Relaxed surfaces of BaTiO3 (R3m)

Miller indices refer to the conventional cell with roughly a = 5.7 Å, c = 7.0 Å. A slab's termination, or an adsorbate's site, needn't be the most stable one. Unless it was free, the lattice is the bulk crystal's, which may come from another functional.

A (21-31) slab (12 Ba, 36 O and 12 Ti atoms), relaxed in r2SCAN with the first 24 atoms held:
60
Lattice="8.0473 0 0 -3.9802 9.0101 0 0 0 26.5872" pbc="T T F"
Ba 0.01 1.804 11.494
Ba 4.034 1.804 11.494
O -1.927 6.414 11.5
O 2.097 6.414 11.5
Ti 1.982 4.436 12.368
Ti 6.006 4.436 12.368
O 0.116 4.58 12.416
O 4.14 4.58 12.416
O 2.068 0.092 12.45
O 6.091 0.092 12.45
O 2.082 2.814 13.297
O 6.106 2.814 13.297
Ba 0.039 7.214 13.291
Ba 4.063 7.214 13.291
Ti 1.968 0.836 14.165
Ti 5.991 0.836 14.165
O 0.102 0.979 14.212
O 4.125 0.979 14.212
O -1.927 5.502 14.247
O 2.097 5.502 14.247
Ba 0.025 3.614 15.087
Ba 4.048 3.614 15.087
O -1.912 8.224 15.094
O 2.111 8.224 15.094
O 1.165 2.483 7.67
O -1.323 3.827 7.906
Ba 0.151 0.015 7.965
O 4.033 2.976 8.623
Ti 5.851 2.798 8.939
O 2.224 7.242 8.906
O -2.056 7.279 8.916
Ti 2.257 2.549 8.967
Ba -0.011 5.612 9.348
O 6.36 1.093 9.445
Ba 4.071 5.58 9.721
O 2.036 0.948 9.756
O 1.959 3.727 10.462
Ti 2.02 8.02 10.517
O 6.087 3.688 10.587
Ti -1.958 8.042 10.558
O 0.134 8.191 10.608
O 4.144 8.222 10.632
O 2.064 1.894 16.002
O 6.112 1.874 16.004
O 0.138 6.209 16.032
O 4.127 6.449 15.977
Ti -2.078 6.338 16.083
Ti 2.024 6.344 16.097
O 6.004 4.58 17.027
Ba 4.034 0.136 17.07
O 2.182 4.577 17.053
Ba 4.068 8.781 17.197
Ti 1.855 2.792 17.594
Ti 6.282 2.792 17.587
O -1.793 7.276 17.646
O 1.948 7.285 17.676
O 0.043 2.867 18.02
Ba 0.034 5.723 18.585
O 2.647 1.798 18.704
O 5.447 1.835 18.694
